Relaxed surfaces of CoSi4 (I4/mmm)

Miller indices refer to the conventional cell with roughly a = 3.7 Å, c = 10.1 Å. A slab's termination, or an adsorbate's site, needn't be the most stable one. Unless it was free, the lattice is the bulk crystal's, which may come from another functional.

A (112) slab (6 Co and 24 Si atoms), relaxed in PBEsol:
30
Lattice="5.2436 0 0 0 5.6742 0 0 0 26.7315" pbc="T T F"
Si 1.441 1.655 7.127
Si 3.802 1.655 7.127
Co 0 0.018 7.643
Si 1.276 3.87 8.047
Si 3.968 3.87 8.047
Si 1.333 0.553 9.34
Si 3.911 0.553 9.34
Co 2.622 4.44 9.909
Si 1.267 2.682 10.358
Si 3.976 2.682 10.358
Si 1.336 5.017 11.692
Si 3.907 5.017 11.692
Co 0 3.248 12.199
Si 1.313 1.461 12.738
Si 3.931 1.461 12.738
Si 1.309 3.83 13.994
Si 3.935 3.83 13.994
Co 2.622 2.043 14.533
Si 1.285 0.274 15.039
Si 3.958 0.274 15.039
Si 1.355 2.609 16.373
Si 3.889 2.609 16.373
Co 0 0.851 16.823
Si 1.289 4.738 17.392
Si 3.955 4.738 17.392
Si 1.346 1.421 18.684
Si 3.898 1.421 18.684
Co 2.622 5.273 19.088
Si 1.18 3.636 19.604
Si 4.063 3.636 19.604

A (101) slab (8 Co and 32 Si atoms), relaxed in PBEsol:
40
Lattice="5.6742 0 0 2.4229 7.0086 0 0 0 27.0095" pbc="T T F"
Si 3.152 3.491 7.105
Si 3.972 5.821 7.111
Si 5.071 2.199 7.841
Si 6.303 5.624 7.776
Co 5.652 0.008 8.288
Co 1.229 3.487 8.325
Si 1.737 1.346 8.657
Si 2.873 4.891 9.093
Si 3.841 0.6 9.48
Si 5.093 4.142 9.525
Si 1.721 3.132 10.482
Si 3.034 6.98 10.462
Si 3.864 2.574 11.311
Si 5.091 6.09 11.267
Co 4.46 0.416 11.751
Co 5.672 3.92 11.77
Si 7.453 5.267 12.175
Si 6.207 1.769 12.276
Si 2.637 0.988 13.007
Si 3.876 4.582 13.003
Si 5.025 0.172 13.968
Si 6.264 3.766 13.964
Si 2.694 2.985 14.695
Si 3.871 6.495 14.796
Co 3.23 0.834 15.201
Co 4.442 4.338 15.22
Si 5.037 2.18 15.66
Si 6.233 5.673 15.704
Si 1.506 1.622 16.489
Si 2.616 4.783 16.509
Si 3.809 0.612 17.446
Si 5.061 4.154 17.491
Si 2.777 6.872 17.878
Si 1.49 3.408 18.314
Co 1.998 1.267 18.646
Co 3.25 4.746 18.684
Si 3.83 2.555 19.13
Si 5.022 6.139 19.195
Si 5.75 1.264 19.866
Si 7.353 5.942 19.86

A (100) slab (12 Co and 48 Si atoms), relaxed in PBEsol:
60
Lattice="7.4156 0 0 3.7078 10.0643 0 0 0 23.2895" pbc="T T F"
Si 4.267 1.145 6.887
Si 6.863 1.144 6.886
Si 4.257 8.911 6.884
Si 6.865 8.911 6.884
Si 3.733 3.632 7.022
Si 7.397 3.635 7.009
Co 1.858 5.035 6.988
Co 5.563 5.031 7.035
Si 3.733 6.412 6.986
Si 7.396 6.407 6.964
Si 1.855 3.667 8.726
Si 9.258 6.4 8.709
Si 5.57 3.678 8.781
Si 5.58 6.389 8.758
Si 1.856 1.322 8.945
Si 9.271 8.745 8.941
Co 3.711 10.063 8.887
Co 7.418 10.063 8.883
Si 5.566 1.321 8.989
Si 5.566 8.746 8.984
Co 5.572 5.042 10.646
Co 9.272 5.042 10.599
Si 3.711 6.364 10.552
Si 7.425 6.365 10.601
Si 3.643 1.35 10.712
Si 7.489 1.351 10.718
Si 3.712 3.703 10.736
Si 7.422 3.707 10.745
Si 3.644 8.724 10.723
Si 7.484 8.726 10.727
Si 1.878 3.712 12.521
Si 5.545 3.711 12.541
Si 5.484 6.391 12.473
Si 9.355 6.387 12.455
Co 0.005 0.011 12.58
Co 3.714 0.023 12.58
Si 1.86 1.348 12.59
Si 5.568 1.354 12.606
Si 5.567 8.747 12.58
Si 9.276 8.751 12.575
Si 7.42 6.383 14.113
Si 3.711 6.352 14.221
Co 5.569 5.069 14.331
Co 9.269 5.069 14.302
Si 7.42 8.732 14.45
Si 3.721 1.415 14.462
Si 7.419 1.351 14.459
Si 7.422 3.707 14.509
Si 3.723 8.689 14.462
Si 3.71 3.78 14.701
Co 3.716 0.032 16.187
Si 1.844 1.311 16.24
Si 5.59 1.31 16.229
Si 5.598 8.693 16.221
Si 9.252 8.697 16.23
Co 3.718 10.031 16.197
Si 1.793 3.867 16.324
Si 5.638 3.865 16.334
Si 6.186 6.269 16.283
Si 8.679 6.262 16.277

A (314) slab (20 Co and 80 Si atoms), relaxed in PBEsol:
100
Lattice="11.3483 0 0 -3.2513 11.472 0 0 0 25.6403" pbc="T T F"
Si -1.648 9.971 7.324
Si 4.022 9.965 7.318
Si 0.697 9.965 7.942
Si 6.369 9.968 7.941
Si 3.206 7.745 8.016
Si 8.884 7.749 8.018
Si 1.682 1.446 8.056
Si 7.356 1.445 8.059
Co -3.221 11.412 8.107
Co 2.454 11.411 8.107
Si 3.842 0.867 8.971
Si 9.515 0.866 8.976
Si -0.544 6.723 9.045
Si 5.129 6.724 9.045
Co 1.268 8.095 9.138
Co 6.943 8.095 9.136
Si 1.631 3.503 9.212
Si 7.307 3.503 9.21
Si 2.895 9.696 9.473
Si 8.566 9.7 9.475
Si 3.892 3.378 10.031
Si 9.566 3.38 10.035
Si -0.536 9.122 10.048
Si 5.141 9.123 10.047
Si 0.623 0.67 10.141
Si 6.297 0.666 10.142
Co 5.679 4.789 10.15
Si 1.77 6.171 10.116
Si 7.445 6.17 10.111
Co 0.004 4.79 10.153
Si 2.707 0.007 11.092
Si 8.382 0.008 11.093
Si 3.869 5.705 11.128
Si 9.541 5.706 11.131
Co 4.465 1.44 11.217
Co 10.139 1.441 11.219
Si 0.52 2.908 11.345
Si 6.195 2.907 11.341
Si 1.75 8.464 11.294
Si 7.423 8.461 11.293
Si 2.71 2.51 12.153
Si 8.383 2.51 12.155
Si -1.756 8.137 12.187
Si 3.92 8.137 12.185
Si 0.614 5.34 12.266
Si 6.29 5.341 12.262
Co 0.012 9.582 12.271
Co 5.687 9.582 12.271
Si 1.781 10.993 12.297
Si 7.456 10.994 12.297
Si 2.691 4.806 13.275
Si 8.365 4.806 13.276
Co -1.215 6.217 13.303
Co 4.461 6.216 13.3
Si -1.817 10.458 13.308
Si 3.858 10.458 13.308
Si 5.015 1.818 13.416
Si 10.689 1.817 13.419
Si 0.554 7.661 13.385
Si 6.229 7.662 13.386
Si 1.53 1.419 14.228
Si 7.203 1.419 14.228
Si 2.724 7.337 14.276
Si 8.397 7.337 14.279
Co 3.26 2.886 14.353
Co 8.934 2.886 14.355
Si 0.604 10.092 14.443
Si 6.279 10.093 14.442
Si -0.658 4.319 14.48
Si 5.017 4.319 14.478
Si 1.427 3.659 15.43
Si 7.1 3.657 15.431
Co -1.206 11.01 15.421
Co 4.469 11.009 15.42
Si 3.833 0.947 15.536
Si 9.507 0.948 15.539
Si -0.667 6.676 15.527
Si 5.007 6.674 15.524
Si 2.702 9.628 15.457
Si 8.376 9.628 15.459
Si 1.58 6.1 16.095
Si 7.255 6.099 16.096
Si 0.419 0.824 16.36
Si 6.093 0.823 16.36
Co 3.204 7.704 16.433
Co 8.877 7.704 16.436
Si -0.658 9.076 16.528
Si 5.017 9.076 16.527
Si 3.883 3.463 16.597
Si 9.557 3.461 16.599
Si 0.368 2.881 17.514
Si 6.041 2.88 17.516
Co 2.019 4.388 17.464
Co 7.693 4.387 17.465
Si 3.776 5.834 17.631
Si 9.449 5.832 17.632
Si 1.265 8.052 17.552
Si 6.938 8.051 17.554
Si 0.449 5.832 18.248
Si 6.122 5.831 18.248
